Relaxed structures: R-3m Bi2Te2Se(0001) on F-43m InP(111)B

4 cells of Bi2Te2Se(0001) on 4 of InP(111)B, with [2-1-10] along [10-1]; the film is strained by −3.4% and −3.4% in the plane and +4.7% along its normal. The learned potential PET-MAD placed the film on the substrate, for up to three pairs of terminations. DFT then relaxed up to 6 Å on each side of the interface, with the rest of the substrate held and the rest of the film rigid, and the same atoms of each slab alone.

The interface (24 Bi, 28 In, 28 P, 12 Se and 24 Te atoms), relaxed in r2SCAN+rVV10:
116
Lattice="8.3241 0 0 -4.162 7.2089 0 0 0 67.2" pbc="T T F"
In 4.173 2.575 7.058
In -2.222 5.916 7.057
In 2.248 5.921 7.056
P 0.015 0.289 7.173
P -1.818 3.456 7.173
P 1.844 3.461 7.17
P 0.013 7.205 7.241
In 0.009 0.018 9.761
In -2.058 3.595 9.761
In 2.071 3.595 9.759
In 0.01 7.208 9.851
P 2.083 1.206 10.649
P 6.259 1.204 10.65
P 0.007 4.796 10.649
P 4.169 4.805 10.63
In 2.081 1.202 13.19
In 6.243 1.202 13.19
In 0 4.806 13.19
In 4.162 4.806 13.19
P 0 2.403 14.039
P 4.162 2.403 14.039
P -2.081 6.007 14.039
P 2.081 6.007 14.039
In 0 2.403 16.588
In 4.162 2.403 16.588
In -2.081 6.007 16.588
In 2.081 6.007 16.588
P 0 0 17.438
P 4.162 0 17.438
P -2.081 3.604 17.438
P 2.081 3.604 17.438
In 0 0 19.986
In 4.162 0 19.986
In -2.081 3.604 19.986
In 2.081 3.604 19.986
P 2.081 1.202 20.836
P 6.243 1.202 20.836
P 0 4.806 20.836
P 4.162 4.806 20.836
In 2.081 1.202 23.384
In 6.243 1.202 23.384
In 0 4.806 23.384
In 4.162 4.806 23.384
P 4.162 2.398 24.172
P -2.077 6.01 24.172
P 2.076 6.011 24.166
P -0.002 2.405 24.405
In 4.148 2.251 26.697
In -1.954 6.098 26.696
In 1.929 6.096 26.688
In -0.024 2.419 27.096
P 2.189 3.682 27.622
P 6.094 3.692 27.639
P 4.151 7.079 27.62
P 4.153 0.007 27.866
In 4.129 4.829 28.988
Te -0.018 2.426 31.047
Te 4.145 2.365 31.09
Te -2.047 6.059 31.088
Te 2.008 6.061 31.087
Bi 8.299 0.02 32.866
Bi 2.062 3.634 32.867
Bi 6.215 3.633 32.867
Bi 4.133 0.028 33.078
Se 2.057 1.227 34.838
Se 6.22 1.23 34.84
Se -0.026 4.83 34.841
Se 4.138 4.832 34.834
Bi -0.027 2.431 36.751
Bi 4.136 2.431 36.751
Bi -2.108 6.035 36.751
Bi 2.054 6.035 36.751
Te 4.136 0.027 38.578
Te 8.298 0.027 38.578
Te 2.055 3.631 38.578
Te 6.217 3.631 38.578
Te 2.054 1.228 41.884
Te 6.216 1.228 41.884
Te -0.027 4.832 41.884
Te 4.135 4.832 41.884
Bi -0.027 2.43 43.712
Bi 4.135 2.43 43.712
Bi -2.108 6.035 43.712
Bi 2.054 6.035 43.712
Se 4.136 0.026 45.632
Se 8.297 0.026 45.632
Se 2.054 3.631 45.632
Se 6.216 3.631 45.632
Bi 2.054 1.23 47.549
Bi 6.216 1.23 47.549
Bi -0.027 4.834 47.549
Bi 4.135 4.834 47.549
Te -0.026 2.43 49.377
Te 4.136 2.43 49.377
Te -2.107 6.034 49.377
Te 2.055 6.034 49.377
Te 4.135 0.026 52.682
Te 8.297 0.026 52.682
Te 2.054 3.631 52.682
Te 6.216 3.631 52.682
Bi 2.054 1.229 54.51
Bi 6.216 1.229 54.51
Bi -0.027 4.833 54.51
Bi 4.135 4.833 54.51
Se -0.026 2.433 56.421
Se 4.136 2.433 56.421
Se -2.108 6.038 56.421
Se 2.054 6.038 56.421
Bi 4.134 0.035 58.338
Bi 8.296 0.035 58.338
Bi 2.054 3.64 58.338
Bi 6.215 3.64 58.338
Te 2.055 1.238 60.162
Te 6.217 1.238 60.162
Te -0.026 4.842 60.162
Te 4.136 4.842 60.162

The strained slab of R-3m Bi2Te2Se(0001) alone (24 Bi, 12 Se and 24 Te atoms), relaxed in r2SCAN+rVV10:
60
Lattice="8.3241 0 0 -4.162 7.2089 0 0 0 43.2" pbc="T T F"
Te -0.029 2.442 7.07
Te 4.133 2.442 7.07
Te -2.11 6.046 7.07
Te 2.052 6.046 7.07
Bi 4.132 0.04 8.895
Bi 8.294 0.04 8.895
Bi 2.051 3.644 8.895
Bi 6.213 3.644 8.895
Se 2.048 1.239 10.81
Se 6.21 1.239 10.81
Se -0.033 4.843 10.81
Se 4.129 4.843 10.81
Bi -0.039 2.437 12.719
Bi 4.123 2.437 12.719
Bi -2.12 6.042 12.719
Bi 2.042 6.042 12.719
Te 4.123 0.033 14.546
Te 8.285 0.033 14.546
Te 2.042 3.638 14.546
Te 6.204 3.638 14.546
Te 2.042 1.234 17.852
Te 6.204 1.234 17.852
Te -0.039 4.838 17.852
Te 4.123 4.838 17.852
Bi -0.04 2.437 19.68
Bi 4.122 2.437 19.68
Bi -2.12 6.041 19.68
Bi 2.042 6.041 19.68
Se 4.123 0.032 21.6
Se 8.285 0.032 21.6
Se 2.042 3.637 21.6
Se 6.204 3.637 21.6
Bi 2.042 1.236 23.517
Bi 6.204 1.236 23.517
Bi -0.039 4.84 23.517
Bi 4.123 4.84 23.517
Te -0.039 2.436 25.345
Te 4.123 2.436 25.345
Te -2.12 6.041 25.345
Te 2.042 6.041 25.345
Te 4.123 0.033 28.651
Te 8.285 0.033 28.651
Te 2.042 3.637 28.651
Te 6.204 3.637 28.651
Bi 2.042 1.235 30.478
Bi 6.204 1.235 30.478
Bi -0.04 4.84 30.478
Bi 4.122 4.84 30.478
Se -0.039 2.439 32.389
Se 4.123 2.439 32.389
Se -2.12 6.044 32.389
Se 2.042 6.044 32.389
Bi 4.122 0.042 34.306
Bi 8.284 0.042 34.306
Bi 2.041 3.646 34.306
Bi 6.203 3.646 34.306
Te 2.042 1.244 36.13
Te 6.204 1.244 36.13
Te -0.039 4.848 36.13
Te 4.123 4.848 36.13

The interface (24 Bi, 28 In, 28 P, 12 Se and 24 Te atoms), relaxed in r2SCAN+rVV10:
116
Lattice="8.3241 0 0 -4.162 7.2089 0 0 0 69.12" pbc="T T F"
P -2.079 6.01 7.091
In -2.077 3.839 8.66
In -3.952 7.098 8.666
In -0.203 7.091 8.667
P 6.247 1.202 9.249
In 2.088 3.614 9.55
P 2.087 1.191 9.84
P -0.014 4.817 9.84
P 4.189 4.822 9.841
In 6.242 1.203 12.029
In 2.081 1.203 12.366
In 0.002 4.806 12.365
In 4.161 4.806 12.366
P 0 2.403 13.126
P 4.162 2.403 13.126
P -2.081 6.007 13.126
P 2.081 6.007 13.126
In 0 2.403 15.674
In 4.162 2.403 15.674
In -2.081 6.007 15.674
In 2.081 6.007 15.674
P 0 0 16.524
P 4.162 0 16.524
P -2.081 3.604 16.524
P 2.081 3.604 16.524
In 0 0 19.073
In 4.162 0 19.073
In -2.081 3.604 19.073
In 2.081 3.604 19.073
P 2.081 1.202 19.922
P 6.243 1.202 19.922
P 0 4.806 19.922
P 4.162 4.806 19.922
In 2.081 1.202 22.471
In 6.243 1.202 22.471
In 0 4.806 22.471
In 4.162 4.806 22.471
P 0 2.403 23.32
P 4.162 2.403 23.32
P -2.081 6.007 23.32
P 2.081 6.007 23.32
In -0.005 2.376 25.868
In 4.154 2.4 25.877
In -2.102 6.011 25.867
In 2.096 6.013 25.867
P -2.055 3.615 26.72
P 2.044 3.617 26.725
P -0.002 7.169 26.718
P 4.161 7.201 26.691
In 4.156 0.436 29.226
In 2.47 3.364 29.232
In 5.849 3.369 29.227
In 4.163 7.193 29.242
P 2.018 1.149 30.32
P 6.304 1.151 30.302
P 4.161 4.863 30.319
Te -0.004 2.405 33.01
Te 4.153 2.377 33.039
Te -2.059 5.963 32.992
Te 2.049 5.961 33.009
Bi 6.231 3.581 34.835
Bi -0.014 7.182 34.834
Bi 4.152 7.182 34.799
Bi 2.068 3.579 34.851
Se 6.252 1.164 36.743
Se 2.051 1.162 36.752
Se -0.015 4.782 36.784
Se 4.152 4.802 36.753
Bi -0.013 2.378 38.66
Bi 4.149 2.378 38.66
Bi -2.094 5.983 38.66
Bi 2.068 5.983 38.66
Te 2.068 3.579 40.488
Te 6.23 3.579 40.488
Te -0.013 7.183 40.488
Te 4.149 7.183 40.488
Te 2.068 1.175 43.793
Te 6.23 1.175 43.793
Te -0.013 4.779 43.793
Te 4.149 4.779 43.793
Bi -0.013 2.377 45.621
Bi 4.149 2.377 45.621
Bi -2.094 5.982 45.621
Bi 2.068 5.982 45.621
Se 2.068 3.578 47.541
Se 6.23 3.578 47.541
Se -0.013 7.182 47.541
Se 4.149 7.182 47.541
Bi 2.068 1.177 49.459
Bi 6.23 1.177 49.459
Bi -0.013 4.781 49.459
Bi 4.149 4.781 49.459
Te -0.013 2.377 51.287
Te 4.149 2.377 51.287
Te -2.094 5.981 51.287
Te 2.068 5.981 51.287
Te 2.068 3.578 54.592
Te 6.23 3.578 54.592
Te -0.013 7.182 54.592
Te 4.149 7.182 54.592
Bi 2.068 1.176 56.42
Bi 6.23 1.176 56.42
Bi -0.013 4.78 56.42
Bi 4.149 4.78 56.42
Se -0.013 2.38 58.331
Se 4.149 2.38 58.331
Se -2.094 5.985 58.331
Se 2.068 5.985 58.331
Bi 2.067 3.587 60.248
Bi 6.229 3.587 60.248
Bi -0.014 7.191 60.248
Bi 4.148 7.191 60.248
Te 2.068 1.185 62.072
Te 6.23 1.185 62.072
Te -0.013 4.789 62.072
Te 4.149 4.789 62.072
